Relaxed structures from a DFT study of an adlayer of CHC on Al-terminated Al3Ti(110)

They can include metastable forms and reference structures, such as a clean host or a free molecule. Learned potentials proposed many of the starting structures, and made any amorphous part.

A slab (Al66C2HTi18), relaxed in rev-vdW-DF2 with the first 48 atoms held:
87
Lattice="10.842 0 0 -2.7105 12.9145 0 0 0 27.5" pbc="T T F"
Al 1.355 2.152 6
Al 4.066 2.152 6
Al 6.776 2.152 6
Al 9.487 2.152 6
Al -1.355 6.457 6
Al 1.355 6.457 6
Al 4.066 6.457 6
Al 6.776 6.457 6
Al -1.355 10.762 6
Al 1.355 10.762 6
Al 4.066 10.762 6
Al 6.776 10.762 6
Al 0 0 7.355
Ti 2.711 0 7.355
Al 5.421 0 7.355
Ti 8.132 0 7.355
Ti 0 4.305 7.355
Al 2.71 4.305 7.355
Ti 5.421 4.305 7.355
Al 8.132 4.305 7.355
Al 0 8.61 7.355
Ti 2.711 8.61 7.355
Al 5.421 8.61 7.355
Ti 8.131 8.61 7.355
Al 1.355 2.152 8.71
Al 4.066 2.152 8.71
Al 6.776 2.152 8.71
Al 9.487 2.152 8.71
Al -1.355 6.457 8.71
Al 1.355 6.457 8.71
Al 4.066 6.457 8.71
Al 6.776 6.457 8.71
Al -1.355 10.762 8.71
Al 1.355 10.762 8.71
Al 4.066 10.762 8.71
Al 6.776 10.762 8.71
Ti 0 0 10.066
Al 2.711 0 10.066
Ti 5.421 0 10.066
Al 8.132 0 10.066
Al 0 4.305 10.066
Ti 2.71 4.305 10.066
Al 5.421 4.305 10.066
Ti 8.132 4.305 10.066
Ti 0 8.61 10.066
Al 2.711 8.61 10.066
Ti 5.421 8.61 10.066
Al 8.131 8.61 10.066
Al 1.351 2.144 11.412
Al 4.066 2.151 11.415
Al 6.776 2.157 11.411
Al 9.483 2.152 11.407
Al 9.479 6.43 11.384
Al 1.351 6.457 11.403
Al 4.066 6.452 11.399
Al -1.363 10.772 11.437
Al 1.36 10.769 11.406
Al 4.068 10.76 11.394
Al 6.789 10.774 11.422
Al 6.791 6.446 11.47
Ti 2.717 8.607 12.74
Ti -0.002 4.315 12.8
Ti 5.421 4.326 12.817
Al 0.072 8.623 12.815
Al 5.37 8.565 12.795
Ti 8.169 8.599 12.768
Ti -0.008 12.88 12.815
Ti 5.427 12.881 12.8
Al 5.421 0.003 12.981
Al 2.708 4.281 12.992
Al 8.131 12.844 13.012
Al 8.126 4.386 13.06
Al -1.296 6.542 14.02
Al 4.033 10.728 14.044
Al 1.342 2.133 14.063
Al 4.067 2.145 14.075
Al 9.483 2.138 14.051
Al 6.785 2.154 14.061
Al 1.374 6.473 14.055
Al 4.041 6.471 14.058
Al 1.367 10.732 14.068
Al 6.713 6.571 14.225
Al -1.323 10.717 14.194
Al 6.698 10.754 14.184
C 8.048 9.39 14.684
C 8.078 7.953 14.957
H 8.642 7.643 15.863

A slab (Al66C2HTi18), relaxed in rev-vdW-DF2 with the first 48 atoms held:
87
Lattice="10.842 0 0 -2.7105 12.9145 0 0 0 27.5" pbc="T T F"
Al 1.355 2.152 6
Al 4.066 2.152 6
Al 6.776 2.152 6
Al 9.487 2.152 6
Al -1.355 6.457 6
Al 1.355 6.457 6
Al 4.066 6.457 6
Al 6.776 6.457 6
Al -1.355 10.762 6
Al 1.355 10.762 6
Al 4.066 10.762 6
Al 6.776 10.762 6
Al 0 0 7.355
Ti 2.711 0 7.355
Al 5.421 0 7.355
Ti 8.132 0 7.355
Ti 0 4.305 7.355
Al 2.71 4.305 7.355
Ti 5.421 4.305 7.355
Al 8.132 4.305 7.355
Al 0 8.61 7.355
Ti 2.711 8.61 7.355
Al 5.421 8.61 7.355
Ti 8.131 8.61 7.355
Al 1.355 2.152 8.71
Al 4.066 2.152 8.71
Al 6.776 2.152 8.71
Al 9.487 2.152 8.71
Al -1.355 6.457 8.71
Al 1.355 6.457 8.71
Al 4.066 6.457 8.71
Al 6.776 6.457 8.71
Al -1.355 10.762 8.71
Al 1.355 10.762 8.71
Al 4.066 10.762 8.71
Al 6.776 10.762 8.71
Ti 0 0 10.066
Al 2.711 0 10.066
Ti 5.421 0 10.066
Al 8.132 0 10.066
Al 0 4.305 10.066
Ti 2.71 4.305 10.066
Al 5.421 4.305 10.066
Ti 8.132 4.305 10.066
Ti 0 8.61 10.066
Al 2.711 8.61 10.066
Ti 5.421 8.61 10.066
Al 8.131 8.61 10.066
Al 1.367 2.122 11.388
Al 4.077 2.143 11.412
Al 6.783 2.153 11.395
Al 9.501 2.152 11.44
Al -1.333 6.495 11.442
Al 1.354 6.462 11.385
Al 4.061 6.463 11.41
Al 6.77 6.465 11.404
Al -1.369 10.761 11.409
Al 1.347 10.753 11.41
Al 4.056 10.767 11.413
Al 6.76 10.759 11.407
Ti 0.059 4.302 12.726
Ti 8.137 0.047 12.811
Ti 5.416 4.3 12.767
Ti 2.673 8.587 12.798
Ti 8.099 8.592 12.796
Ti 0.013 12.884 12.781
Al 2.749 4.246 12.924
Al 8.083 4.399 12.905
Al -0.018 8.614 12.915
Al 5.381 8.629 12.957
Al -2.698 12.903 12.982
Al 2.721 12.9 12.965
Al 1.411 2.06 14.046
Al 6.765 2.152 14.045
Al 1.29 6.393 14.011
Al 4.084 2.136 14.069
Al 4.002 6.428 14.058
Al 6.641 6.476 14.06
Al -1.366 10.736 14.067
Al 1.351 10.754 14.068
Al 4.056 10.764 14.073
Al 6.762 10.78 14.064
Al 9.521 2.271 14.207
C 9.546 4.355 14.305
Al 9.29 6.657 14.289
C -0.267 5.23 14.863
H 0.179 4.938 15.826

A slab (Al66C2HTi18), relaxed in rev-vdW-DF2 with the first 48 atoms held:
87
Lattice="10.842 0 0 -2.7105 12.9145 0 0 0 27.5" pbc="T T F"
Al 1.355 2.152 6
Al 4.066 2.152 6
Al 6.776 2.152 6
Al 9.487 2.152 6
Al -1.355 6.457 6
Al 1.355 6.457 6
Al 4.066 6.457 6
Al 6.776 6.457 6
Al -1.355 10.762 6
Al 1.355 10.762 6
Al 4.066 10.762 6
Al 6.776 10.762 6
Al 0 0 7.355
Ti 2.711 0 7.355
Al 5.421 0 7.355
Ti 8.132 0 7.355
Ti 0 4.305 7.355
Al 2.71 4.305 7.355
Ti 5.421 4.305 7.355
Al 8.132 4.305 7.355
Al 0 8.61 7.355
Ti 2.711 8.61 7.355
Al 5.421 8.61 7.355
Ti 8.131 8.61 7.355
Al 1.355 2.152 8.71
Al 4.066 2.152 8.71
Al 6.776 2.152 8.71
Al 9.487 2.152 8.71
Al -1.355 6.457 8.71
Al 1.355 6.457 8.71
Al 4.066 6.457 8.71
Al 6.776 6.457 8.71
Al -1.355 10.762 8.71
Al 1.355 10.762 8.71
Al 4.066 10.762 8.71
Al 6.776 10.762 8.71
Ti 0 0 10.066
Al 2.711 0 10.066
Ti 5.421 0 10.066
Al 8.132 0 10.066
Al 0 4.305 10.066
Ti 2.71 4.305 10.066
Al 5.421 4.305 10.066
Ti 8.132 4.305 10.066
Ti 0 8.61 10.066
Al 2.711 8.61 10.066
Ti 5.421 8.61 10.066
Al 8.131 8.61 10.066
Al 1.355 2.154 11.405
Al 4.064 2.152 11.407
Al 6.778 2.151 11.407
Al 9.487 2.151 11.407
Al 1.35 6.444 11.392
Al 4.071 6.444 11.391
Al -1.353 6.457 11.412
Al 6.774 6.457 11.412
Al -1.354 10.763 11.402
Al 1.357 10.767 11.44
Al 4.064 10.767 11.44
Al 6.775 10.763 11.401
Ti -0.004 4.296 12.788
Ti 5.424 4.288 12.793
Ti 2.711 8.598 12.812
Ti 8.132 8.597 12.774
Ti -0.007 12.912 12.773
Ti 5.427 12.912 12.77
Al 5.421 0.012 12.882
Al -0.015 8.601 12.926
Al 5.436 8.603 12.927
Al 2.709 4.286 12.98
Al 8.131 4.293 12.982
Al 8.131 12.906 12.963
Al 1.337 6.436 14.032
Al 4.084 6.436 14.031
Al 1.356 2.134 14.058
Al 4.064 2.133 14.065
Al 6.779 2.132 14.064
Al 9.482 2.134 14.059
Al 6.78 6.444 14.067
Al 9.482 6.446 14.067
Al -1.385 10.733 14.052
Al 6.806 10.734 14.053
Al 1.262 10.905 14.187
Al 4.158 10.907 14.187
C 2.71 9.365 14.636
C 2.711 10.365 15.57
H 2.71 10.36 16.664

A slab (Al66C8H4Ti18), relaxed in rev-vdW-DF2 with the first 48 atoms held:
96
Lattice="10.842 0 0 -2.7105 12.9145 0 0 0 27.5" pbc="T T F"
Al 1.355 2.152 6
Al 4.066 2.152 6
Al 6.776 2.152 6
Al 9.487 2.152 6
Al -1.355 6.457 6
Al 1.355 6.457 6
Al 4.066 6.457 6
Al 6.776 6.457 6
Al -1.355 10.762 6
Al 1.355 10.762 6
Al 4.066 10.762 6
Al 6.776 10.762 6
Al 0 0 7.355
Ti 2.711 0 7.355
Al 5.421 0 7.355
Ti 8.132 0 7.355
Ti 0 4.305 7.355
Al 2.71 4.305 7.355
Ti 5.421 4.305 7.355
Al 8.132 4.305 7.355
Al 0 8.61 7.355
Ti 2.711 8.61 7.355
Al 5.421 8.61 7.355
Ti 8.131 8.61 7.355
Al 1.355 2.152 8.71
Al 4.066 2.152 8.71
Al 6.776 2.152 8.71
Al 9.487 2.152 8.71
Al -1.355 6.457 8.71
Al 1.355 6.457 8.71
Al 4.066 6.457 8.71
Al 6.776 6.457 8.71
Al -1.355 10.762 8.71
Al 1.355 10.762 8.71
Al 4.066 10.762 8.71
Al 6.776 10.762 8.71
Ti 0 0 10.066
Al 2.711 0 10.066
Ti 5.421 0 10.066
Al 8.132 0 10.066
Al 0 4.305 10.066
Ti 2.71 4.305 10.066
Al 5.421 4.305 10.066
Ti 8.132 4.305 10.066
Ti 0 8.61 10.066
Al 2.711 8.61 10.066
Ti 5.421 8.61 10.066
Al 8.131 8.61 10.066
Al 4.077 2.15 11.4
Al 6.783 2.168 11.448
Al 9.457 2.2 11.412
Al 1.347 6.417 11.39
Al 6.788 6.44 11.374
Al 4.067 6.451 11.432
Al -1.342 10.728 11.442
Al 1.355 10.762 11.404
Al 4.037 10.797 11.396
Al 1.368 2.148 11.468
Al 9.452 6.422 11.475
Al 6.781 10.779 11.502
Al 10.777 0.022 12.602
Ti 2.694 8.577 12.717
Al 5.416 8.686 12.729
Ti 0 4.275 12.843
Al 0.048 8.461 12.766
Ti 8.129 8.64 12.836
Al 2.636 12.905 12.84
Ti 5.353 12.908 12.79
Ti 5.465 4.357 12.853
Ti -0.08 12.871 12.928
Al 2.753 4.317 13.002
Al 8.145 4.328 13.057
Al 4.16 2.181 14.049
Al 6.764 6.516 13.999
Al 1.518 10.624 14.036
Al 1.368 6.405 14.067
Al 4.308 10.906 14.112
Al 6.813 2.074 14.164
Al 1.433 2.316 14.224
Al 9.59 2.268 14.227
Al -1.288 6.552 14.238
Al 4.063 6.602 14.199
C 4.18 8.743 14.248
Al -1.03 10.476 14.322
C -1.874 12.329 14.275
Al 7.293 11.135 14.613
C 8.409 0.796 14.683
C 8.228 9.361 14.81
C 3.072 9.519 14.833
C 1.399 0.501 15.007
C 8.108 7.916 14.978
C 5.671 12.286 15.069
H 2.675 9.186 15.803
H 7.54 7.592 15.877
H 1.865 0.306 15.988
H 5.054 12.061 15.965

A slab (Al66C8H4Ti18), relaxed in rev-vdW-DF2 with the first 48 atoms held:
96
Lattice="10.842 0 0 -2.7105 12.9145 0 0 0 27.5" pbc="T T F"
Al 1.355 2.152 6
Al 4.066 2.152 6
Al 6.776 2.152 6
Al 9.487 2.152 6
Al -1.355 6.457 6
Al 1.355 6.457 6
Al 4.066 6.457 6
Al 6.776 6.457 6
Al -1.355 10.762 6
Al 1.355 10.762 6
Al 4.066 10.762 6
Al 6.776 10.762 6
Al 0 0 7.355
Ti 2.711 0 7.355
Al 5.421 0 7.355
Ti 8.132 0 7.355
Ti 0 4.305 7.355
Al 2.71 4.305 7.355
Ti 5.421 4.305 7.355
Al 8.132 4.305 7.355
Al 0 8.61 7.355
Ti 2.711 8.61 7.355
Al 5.421 8.61 7.355
Ti 8.131 8.61 7.355
Al 1.355 2.152 8.71
Al 4.066 2.152 8.71
Al 6.776 2.152 8.71
Al 9.487 2.152 8.71
Al -1.355 6.457 8.71
Al 1.355 6.457 8.71
Al 4.066 6.457 8.71
Al 6.776 6.457 8.71
Al -1.355 10.762 8.71
Al 1.355 10.762 8.71
Al 4.066 10.762 8.71
Al 6.776 10.762 8.71
Ti 0 0 10.066
Al 2.711 0 10.066
Ti 5.421 0 10.066
Al 8.132 0 10.066
Al 0 4.305 10.066
Ti 2.71 4.305 10.066
Al 5.421 4.305 10.066
Ti 8.132 4.305 10.066
Ti 0 8.61 10.066
Al 2.711 8.61 10.066
Ti 5.421 8.61 10.066
Al 8.131 8.61 10.066
Al 9.515 2.146 11.433
Al 1.369 2.152 11.434
Al 6.824 2.186 11.396
Al 1.332 6.459 11.365
Al 4.042 6.452 11.423
Al 6.767 6.469 11.391
Al 1.346 10.736 11.399
Al -1.364 10.771 11.431
Al 6.773 10.767 11.38
Al 4.083 2.144 11.456
Al 9.464 6.442 11.458
Al 4.071 10.775 11.488
Al 2.825 12.908 12.601
Ti 8.235 0.042 12.848
Ti -0.021 4.315 12.781
Al 2.718 4.342 12.837
Ti 5.414 4.326 12.792
Al 8.075 4.327 12.795
Ti 2.671 8.597 12.761
Ti 8.114 8.591 12.801
Al 0.124 0.099 12.934
Al 5.472 8.735 12.896
Ti 2.857 0.018 12.967
Al -0.069 8.416 13.016
Al 1.355 6.32 14.007
Al 6.745 6.43 14.048
Al 6.854 10.892 14.002
Al 1.279 10.503 14.084
Al -1.353 10.682 14.081
Al 9.463 2.184 14.184
Al 1.347 2.266 14.162
Al 6.677 2.337 14.165
Al 4.013 2.395 14.209
Al 9.388 6.335 14.227
Al 4.03 6.465 14.2
C 4.045 8.478 14.318
C 1.938 12.392 14.339
C -0.092 3.556 14.749
Al 3.759 11.436 14.699
C 7.943 0.998 14.777
C 3.279 9.513 14.94
C 4.047 0.582 14.998
C -0.126 4.97 15.017
C 5.28 12.566 15.235
H 2.713 9.207 15.843
H 0.458 5.329 15.893
H 3.569 0.421 15.978
H 6.036 12.268 15.985

A slab (Al66C8H4Ti18), relaxed in rev-vdW-DF2 with the first 48 atoms held:
96
Lattice="10.842 0 0 -2.7105 12.9145 0 0 0 27.5" pbc="T T F"
Al 1.355 2.152 6
Al 4.066 2.152 6
Al 6.776 2.152 6
Al 9.487 2.152 6
Al -1.355 6.457 6
Al 1.355 6.457 6
Al 4.066 6.457 6
Al 6.776 6.457 6
Al -1.355 10.762 6
Al 1.355 10.762 6
Al 4.066 10.762 6
Al 6.776 10.762 6
Al 0 0 7.355
Ti 2.711 0 7.355
Al 5.421 0 7.355
Ti 8.132 0 7.355
Ti 0 4.305 7.355
Al 2.71 4.305 7.355
Ti 5.421 4.305 7.355
Al 8.132 4.305 7.355
Al 0 8.61 7.355
Ti 2.711 8.61 7.355
Al 5.421 8.61 7.355
Ti 8.131 8.61 7.355
Al 1.355 2.152 8.71
Al 4.066 2.152 8.71
Al 6.776 2.152 8.71
Al 9.487 2.152 8.71
Al -1.355 6.457 8.71
Al 1.355 6.457 8.71
Al 4.066 6.457 8.71
Al 6.776 6.457 8.71
Al -1.355 10.762 8.71
Al 1.355 10.762 8.71
Al 4.066 10.762 8.71
Al 6.776 10.762 8.71
Ti 0 0 10.066
Al 2.711 0 10.066
Ti 5.421 0 10.066
Al 8.132 0 10.066
Al 0 4.305 10.066
Ti 2.71 4.305 10.066
Al 5.421 4.305 10.066
Ti 8.132 4.305 10.066
Ti 0 8.61 10.066
Al 2.711 8.61 10.066
Ti 5.421 8.61 10.066
Al 8.131 8.61 10.066
Al 1.346 2.139 11.406
Al 6.759 2.128 11.374
Al 9.484 2.139 11.427
Al 4.069 2.161 11.449
Al 1.348 6.43 11.442
Al -1.339 6.455 11.366
Al 4.088 6.453 11.41
Al -1.356 10.78 11.39
Al 1.358 10.782 11.45
Al 4.059 10.783 11.433
Al 6.8 10.805 11.441
Al 6.793 6.46 11.461
Al 2.715 4.297 12.717
Al 8.139 4.29 12.72
Ti 8.183 8.574 12.746
Ti 2.672 0.025 12.833
Ti 8.12 0.022 12.848
Ti -0.034 4.261 12.758
Ti 5.454 4.331 12.781
Ti 2.711 8.566 12.868
Al 5.386 8.658 12.905
Al -0.003 0.049 12.954
Al 5.379 0.146 12.981
Al 0.026 8.429 13.007
Al 6.82 2.297 14.013
Al 9.441 6.249 14.023
Al -1.438 10.636 14.001
Al 3.961 6.406 14.141
Al 1.433 2.141 14.175
Al 9.443 2.16 14.19
Al 4.048 2.354 14.204
Al 1.367 6.233 14.198
Al 1.199 10.833 14.182
Al 4.024 10.985 14.182
C 6.776 8.624 14.342
Al 6.655 10.948 14.26
Al 6.866 6.528 14.403
C 0.057 3.443 14.698
C 5.385 5.208 14.745
C 2.7 9.36 14.673
C 7.842 9.471 14.883
C 5.424 3.768 14.963
C 0.055 4.868 14.977
C 2.673 10.375 15.59
H 8.309 9.17 15.831
H 5.942 3.415 15.879
H -0.541 5.199 15.857
H 2.65 10.391 16.683

A slab (Al66C8H4Ti18), relaxed in rev-vdW-DF2 with the first 48 atoms held:
96
Lattice="10.842 0 0 -2.7105 12.9145 0 0 0 27.5" pbc="T T F"
Al 1.355 2.152 6
Al 4.066 2.152 6
Al 6.776 2.152 6
Al 9.487 2.152 6
Al -1.355 6.457 6
Al 1.355 6.457 6
Al 4.066 6.457 6
Al 6.776 6.457 6
Al -1.355 10.762 6
Al 1.355 10.762 6
Al 4.066 10.762 6
Al 6.776 10.762 6
Al 0 0 7.355
Ti 2.711 0 7.355
Al 5.421 0 7.355
Ti 8.132 0 7.355
Ti 0 4.305 7.355
Al 2.71 4.305 7.355
Ti 5.421 4.305 7.355
Al 8.132 4.305 7.355
Al 0 8.61 7.355
Ti 2.711 8.61 7.355
Al 5.421 8.61 7.355
Ti 8.131 8.61 7.355
Al 1.355 2.152 8.71
Al 4.066 2.152 8.71
Al 6.776 2.152 8.71
Al 9.487 2.152 8.71
Al -1.355 6.457 8.71
Al 1.355 6.457 8.71
Al 4.066 6.457 8.71
Al 6.776 6.457 8.71
Al -1.355 10.762 8.71
Al 1.355 10.762 8.71
Al 4.066 10.762 8.71
Al 6.776 10.762 8.71
Ti 0 0 10.066
Al 2.711 0 10.066
Ti 5.421 0 10.066
Al 8.132 0 10.066
Al 0 4.305 10.066
Ti 2.71 4.305 10.066
Al 5.421 4.305 10.066
Ti 8.132 4.305 10.066
Ti 0 8.61 10.066
Al 2.711 8.61 10.066
Ti 5.421 8.61 10.066
Al 8.131 8.61 10.066
Al 1.372 2.113 11.43
Al 6.779 2.146 11.428
Al 9.506 2.136 11.444
Al -1.326 6.481 11.39
Al 1.359 6.462 11.375
Al 4.076 6.473 11.406
Al -1.377 10.743 11.426
Al 1.351 10.729 11.405
Al 4.077 10.733 11.383
Al 6.78 10.768 11.431
Al 4.093 2.166 11.526
Al 6.774 6.496 11.479
Ti 0.028 4.284 12.714
Ti 8.197 0.009 12.814
Al 2.692 4.188 12.821
Ti 5.423 4.36 12.841
Al 8.126 4.425 12.807
Al 0.032 8.621 12.82
Ti 2.681 8.59 12.786
Al 5.345 8.603 12.818
Ti 8.137 8.607 12.804
Ti 0.073 12.818 12.822
Al 2.84 12.841 12.778
Al -2.667 12.862 13.018
Al 1.258 6.354 13.991
Al 1.414 2.096 14.131
Al 6.618 2.194 14.08
Al 3.901 6.46 14.098
Al 9.373 6.641 14.105
Al 4.048 10.726 14.051
Al 1.388 10.8 14.141
C 4.122 0.218 14.217
Al 9.455 2.305 14.205
Al -1.31 10.687 14.163
Al 6.694 10.816 14.205
C 9.434 4.457 14.285
Al 6.613 6.898 14.434
C 5.43 5.377 14.742
Al 3.962 2.685 14.765
C -0.274 5.219 14.835
C 8.044 9.489 14.768
C 5.05 0.981 14.979
C 5.462 4.01 15.117
C 8.048 8.1 15.166
H 0.134 4.894 15.803
H 5.519 0.536 15.873
H 6.175 3.688 15.909
H 8.76 7.817 15.97

A slab (Al66C12H6Ti18), relaxed in rev-vdW-DF2 with the first 48 atoms held:
102
Lattice="10.842 0 0 -2.7105 12.9145 0 0 0 27.5" pbc="T T F"
Al 1.355 2.152 6
Al 4.066 2.152 6
Al 6.776 2.152 6
Al 9.487 2.152 6
Al -1.355 6.457 6
Al 1.355 6.457 6
Al 4.066 6.457 6
Al 6.776 6.457 6
Al -1.355 10.762 6
Al 1.355 10.762 6
Al 4.066 10.762 6
Al 6.776 10.762 6
Al 0 0 7.355
Ti 2.711 0 7.355
Al 5.421 0 7.355
Ti 8.132 0 7.355
Ti 0 4.305 7.355
Al 2.71 4.305 7.355
Ti 5.421 4.305 7.355
Al 8.132 4.305 7.355
Al 0 8.61 7.355
Ti 2.711 8.61 7.355
Al 5.421 8.61 7.355
Ti 8.131 8.61 7.355
Al 1.355 2.152 8.71
Al 4.066 2.152 8.71
Al 6.776 2.152 8.71
Al 9.487 2.152 8.71
Al -1.355 6.457 8.71
Al 1.355 6.457 8.71
Al 4.066 6.457 8.71
Al 6.776 6.457 8.71
Al -1.355 10.762 8.71
Al 1.355 10.762 8.71
Al 4.066 10.762 8.71
Al 6.776 10.762 8.71
Ti 0 0 10.066
Al 2.711 0 10.066
Ti 5.421 0 10.066
Al 8.132 0 10.066
Al 0 4.305 10.066
Ti 2.71 4.305 10.066
Al 5.421 4.305 10.066
Ti 8.132 4.305 10.066
Ti 0 8.61 10.066
Al 2.711 8.61 10.066
Ti 5.421 8.61 10.066
Al 8.131 8.61 10.066
Al 1.36 2.148 11.412
Al 9.496 2.148 11.412
Al 4.065 2.175 11.4
Al 6.786 2.167 11.45
Al 4.064 6.425 11.447
Al 6.747 6.449 11.362
Al 1.354 6.464 11.408
Al 1.363 10.739 11.39
Al -1.379 10.773 11.412
Al 6.796 10.807 11.405
Al 9.471 6.465 11.561
Al 4.101 10.74 11.589
Al 5.487 0.064 12.595
Al 0.045 8.725 12.724
Al 0.067 0.038 12.835
Al 8.18 4.127 12.832
Ti 5.426 4.19 12.839
Ti -0.044 4.403 12.837
Al 5.364 8.412 12.85
Ti 8.071 8.627 12.765
Ti 8.178 0.11 12.857
Al 2.675 4.349 12.887
Ti 2.765 8.695 12.862
Ti 0.079 12.866 12.856
C 9.238 5.797 13.615
C 4.262 10.027 13.651
Al 7.259 6.435 14.036
Al 1.359 2.205 14.097
Al 1.411 6.459 14.092
Al 6.195 10.763 14.077
C 4.215 0.08 14.241
Al 3.947 2.188 14.15
Al 9.615 2.242 14.157
Al 4.129 6.341 14.182
Al -1.442 10.778 14.16
Al 1.238 10.756 14.19
Al 6.591 2.151 14.613
C -0.486 5.807 14.61
C 7.777 9.719 14.629
C 5.821 5.262 14.698
C 3.148 10.187 14.667
C 8.215 1.028 14.754
Al -1.023 7.773 14.846
Al 3.665 12.148 15.037
C 5.692 3.92 15.122
C 7.949 8.348 15.109
C 5.577 12.548 15.171
C 5.053 0.753 15.314
H -0.633 5.233 15.54
H 3.269 9.574 15.578
H 7.212 7.972 15.844
H 4.968 3.689 15.932
H 6.376 12.281 15.888
H 4.565 0.83 16.307

A slab (Al66C12H6Ti18), relaxed in rev-vdW-DF2 with the first 48 atoms held:
102
Lattice="10.842 0 0 -2.7105 12.9145 0 0 0 27.5" pbc="T T F"
Al 1.355 2.152 6
Al 4.066 2.152 6
Al 6.776 2.152 6
Al 9.487 2.152 6
Al -1.355 6.457 6
Al 1.355 6.457 6
Al 4.066 6.457 6
Al 6.776 6.457 6
Al -1.355 10.762 6
Al 1.355 10.762 6
Al 4.066 10.762 6
Al 6.776 10.762 6
Al 0 0 7.355
Ti 2.711 0 7.355
Al 5.421 0 7.355
Ti 8.132 0 7.355
Ti 0 4.305 7.355
Al 2.71 4.305 7.355
Ti 5.421 4.305 7.355
Al 8.132 4.305 7.355
Al 0 8.61 7.355
Ti 2.711 8.61 7.355
Al 5.421 8.61 7.355
Ti 8.131 8.61 7.355
Al 1.355 2.152 8.71
Al 4.066 2.152 8.71
Al 6.776 2.152 8.71
Al 9.487 2.152 8.71
Al -1.355 6.457 8.71
Al 1.355 6.457 8.71
Al 4.066 6.457 8.71
Al 6.776 6.457 8.71
Al -1.355 10.762 8.71
Al 1.355 10.762 8.71
Al 4.066 10.762 8.71
Al 6.776 10.762 8.71
Ti 0 0 10.066
Al 2.711 0 10.066
Ti 5.421 0 10.066
Al 8.132 0 10.066
Al 0 4.305 10.066
Ti 2.71 4.305 10.066
Al 5.421 4.305 10.066
Ti 8.132 4.305 10.066
Ti 0 8.61 10.066
Al 2.711 8.61 10.066
Ti 5.421 8.61 10.066
Al 8.131 8.61 10.066
Al 9.477 2.166 11.411
Al 4.058 6.428 11.379
Al 6.772 6.436 11.442
Al 1.322 6.465 11.384
Al 9.458 6.461 11.376
Al -1.333 10.725 11.449
Al 1.362 10.729 11.431
Al 6.807 10.776 11.4
Al 1.363 2.155 11.482
Al 4.08 2.185 11.518
Al 6.801 2.195 11.466
Al 4.109 10.683 11.596
Al 2.822 12.876 12.534
Al -2.687 12.815 12.7
Ti 8.206 0.033 12.835
Ti -0.097 4.337 12.802
Ti 5.446 4.336 12.836
Al 2.596 4.361 12.784
Al 5.36 8.354 12.781
Ti 2.727 8.643 12.796
Ti 8.125 8.615 12.772
Al 8.121 4.412 12.89
Al 0.017 8.674 12.857
Ti 2.883 0.188 13.208
C 4.284 9.899 13.66
Al -1.377 6.602 14.008
Al 9.389 2.335 14.124
Al 3.908 6.447 14.121
Al 1.266 6.499 14.059
Al 6.268 10.624 14.054
Al 6.416 2.09 14.245
Al 1.217 2.478 14.3
Al 6.643 6.614 14.338
C 1.919 12.478 14.256
Al 3.847 2.646 14.356
Al 1.289 10.524 14.37
C -1.647 12.516 14.376
Al -1.426 10.537 14.46
C 8.055 1.01 14.68
C 7.725 9.411 14.706
C 3.206 9.754 14.703
C 5.299 5.228 14.783
Al 3.661 11.688 14.838
C 4.656 0.903 14.911
C 7.915 8.002 15.05
C 1.486 0.686 15.134
C 5.27 3.854 15.118
C 5.374 12.547 15.171
H 3.441 9.106 15.562
H 8.613 7.798 15.89
H 6.123 12.3 15.942
H 4.444 0.877 16.002
H 5.882 3.499 15.977
H 1.958 0.533 16.118

A slab (Al66C12H6Ti18), relaxed in rev-vdW-DF2 with the first 48 atoms held:
102
Lattice="10.842 0 0 -2.7105 12.9145 0 0 0 27.5" pbc="T T F"
Al 1.355 2.152 6
Al 4.066 2.152 6
Al 6.776 2.152 6
Al 9.487 2.152 6
Al -1.355 6.457 6
Al 1.355 6.457 6
Al 4.066 6.457 6
Al 6.776 6.457 6
Al -1.355 10.762 6
Al 1.355 10.762 6
Al 4.066 10.762 6
Al 6.776 10.762 6
Al 0 0 7.355
Ti 2.711 0 7.355
Al 5.421 0 7.355
Ti 8.132 0 7.355
Ti 0 4.305 7.355
Al 2.71 4.305 7.355
Ti 5.421 4.305 7.355
Al 8.132 4.305 7.355
Al 0 8.61 7.355
Ti 2.711 8.61 7.355
Al 5.421 8.61 7.355
Ti 8.131 8.61 7.355
Al 1.355 2.152 8.71
Al 4.066 2.152 8.71
Al 6.776 2.152 8.71
Al 9.487 2.152 8.71
Al -1.355 6.457 8.71
Al 1.355 6.457 8.71
Al 4.066 6.457 8.71
Al 6.776 6.457 8.71
Al -1.355 10.762 8.71
Al 1.355 10.762 8.71
Al 4.066 10.762 8.71
Al 6.776 10.762 8.71
Ti 0 0 10.066
Al 2.711 0 10.066
Ti 5.421 0 10.066
Al 8.132 0 10.066
Al 0 4.305 10.066
Ti 2.71 4.305 10.066
Al 5.421 4.305 10.066
Ti 8.132 4.305 10.066
Ti 0 8.61 10.066
Al 2.711 8.61 10.066
Ti 5.421 8.61 10.066
Al 8.131 8.61 10.066
Al 1.373 2.125 11.414
Al 4.047 6.424 11.39
Al -1.35 6.497 11.399
Al 1.333 6.461 11.375
Al 1.34 10.729 11.422
Al 6.799 10.789 11.398
Al 9.509 2.142 11.466
Al 4.079 2.167 11.524
Al 6.802 2.196 11.48
Al 6.752 6.456 11.453
Al -1.356 10.759 11.471
Al 4.093 10.701 11.586
Al 5.548 0.004 12.521
Ti -0.033 4.302 12.737
Al 2.618 4.25 12.77
Al 8.079 4.434 12.808
Al 5.318 8.395 12.788
Al -0.017 8.597 12.821
Ti 2.685 8.642 12.808
Ti 8.101 8.583 12.78
Ti 8.232 0.075 12.859
Ti 5.389 4.312 12.869
Al -2.607 12.8 12.885
Ti 2.872 0.005 13.052
C 4.24 9.942 13.654
Al 1.204 6.368 14.009
Al 1.217 2.127 14.085
Al 3.843 6.392 14.101
Al 9.281 6.673 14.139
Al 6.268 10.691 14.052
Al -1.435 10.617 14.224
C 1.941 12.567 14.237
Al 6.32 2.11 14.301
Al 9.448 2.388 14.335
C 9.335 4.496 14.311
Al 1.256 10.601 14.278
Al 6.502 6.783 14.476
Al 3.744 2.659 14.555
C 7.974 1.099 14.715
C 7.73 9.511 14.683
C 3.145 9.794 14.69
C 5.324 5.263 14.783
Al 3.655 11.72 14.837
C -0.354 5.258 14.852
C 4.617 0.914 15.012
C 5.266 3.888 15.146
C 7.868 8.117 15.129
C 5.346 12.624 15.182
H 3.357 9.137 15.548
H 0.047 4.936 15.823
H 5.903 3.552 15.998
H 8.577 7.946 15.967
H 6.096 12.383 15.952
H 4.46 0.779 16.105
